Relaxed surfaces of Hg4Ti6Ta4O25 (C2)

Miller indices refer to the conventional cell with roughly a = 37.3 Å, b = 4.8 Å, c = 5.5 Å, beta = 85.1°. A slab's termination, or an adsorbate's site, needn't be the most stable one. Unless it was free, the lattice is the bulk crystal's, which may come from another functional.

A (110) slab (12 Hg, 75 O, 12 Ta and 18 Ti atoms), relaxed in r2SCAN+U with the first 53 atoms held:
117
Lattice="5.5278 0 0 -1.0944 18.9229 0 0 0 29.9244" pbc="T T F"
O 3.373 2.431 12.03
Ti 0.815 9.208 12.051
O 3.865 16.03 12.164
Ti 2.545 11.536 12.333
O 4.741 4.894 12.432
O 0.794 7.327 12.747
Ta 4.217 14.272 12.659
O 0.569 2.18 12.806
Hg 2.479 17.508 12.809
O 1.947 4.796 13.025
O 2.433 9.767 13.046
Hg 1.954 0.588 13.062
O 3.541 7.261 13.337
O 4.074 12.193 13.352
O -0.342 9.687 13.627
Ta 0.216 3.759 13.723
O 0.195 14.544 13.709
O 1.292 12.113 13.954
Ti 1.888 6.489 14.089
O 2.98 14.486 14.182
Ti 3.618 8.814 14.396
O 4.433 18.324 14.401
Ti -0.32 11.342 14.641
O 4.238 3.233 14.672
O 0.36 5.599 14.912
O 1.453 3.173 15.145
Ta 1.487 13.819 15.053
O 2.001 8.026 15.221
Hg -0.138 16.791 15.275
O 3.141 5.527 15.516
O 3.639 10.463 15.539
Hg 4.571 0.667 15.63
O 4.775 7.958 15.803
O -0.308 12.898 15.84
O 0.893 10.38 16.127
O 1.06 15.383 16.064
Ta 2.946 3.601 16.154
Ti 4.753 6.103 16.373
O 2.487 12.845 16.439
O 3.373 1.835 16.744
Ti 0.815 8.612 16.765
O 3.865 15.433 16.878
Ti 2.545 10.94 17.047
O 4.741 4.297 17.146
Ta 4.217 13.676 17.373
O 0.569 1.583 17.52
O 0.794 6.73 17.461
Hg 2.479 16.911 17.523
O 1.947 4.199 17.739
O 2.433 9.17 17.76
Hg 0.86 18.914 17.776
O 3.541 6.664 18.051
O 4.074 11.597 18.066
O 3.34 15.998 6.964
Hg 2.101 17.656 7.481
Hg 1.723 0.888 7.922
O 0.712 2.75 8.072
O 1.462 5.63 8.256
O 4.154 12.973 8.281
Ta 4.073 14.841 8.254
O 3.291 7.948 8.655
O 0.214 15.392 8.8
O -0.594 10.296 8.884
Ta 0.429 4.27 9.107
O 1.14 12.796 9.257
Ti 2.037 6.952 9.518
O 5.494 0.02 9.601
Ti -0.466 11.94 9.638
O 2.908 15.206 9.619
O 4.211 3.943 9.829
Ti 3.66 9.35 9.83
O 0.278 6.188 10.304
Ta 1.333 14.328 10.409
O 1.484 3.691 10.505
O 1.847 8.625 10.498
Hg -0.194 17.433 10.553
O 3.512 11.127 10.731
O 3.097 6.122 10.809
Hg 4.554 1.261 10.861
O -0.458 13.572 11.009
O 4.696 8.55 11.128
O 0.937 15.976 11.319
O 0.865 10.958 11.442
Ta 3.047 4.196 11.486
Ti 4.825 6.718 11.741
O 2.415 13.479 11.723
O -0.336 9.065 18.249
O 0.189 13.955 18.422
Ta 0.324 3.182 18.473
O 1.399 11.544 18.665
Ti 1.981 5.937 18.82
O 2.98 13.868 18.925
Ti 3.75 8.302 19.054
O 4.257 2.57 19.391
Ti -0.277 10.952 19.372
O 0.303 5.011 19.584
O 3.695 17.28 19.686
O 1.986 7.461 19.935
Ta 1.464 13.28 19.906
O 1.422 2.694 19.984
O 3.008 4.98 20.136
O 3.597 9.909 20.143
Hg -0.425 16.032 20.336
O 4.66 7.44 20.52
O -0.257 12.327 20.452
O 0.684 9.765 20.656
Ta 3.157 3.036 20.796
Hg 2.951 18.728 20.81
O 1.082 14.884 20.859
Ti 4.828 5.558 21.015
Ti 2.276 10.395 21.292
O 2.257 12.219 21.342
Ti 0.94 7.92 21.389
O 3.24 1.363 21.717
O 4.281 4.025 21.976
O 0.57 6.287 22.141
O 2.111 8.924 22.425
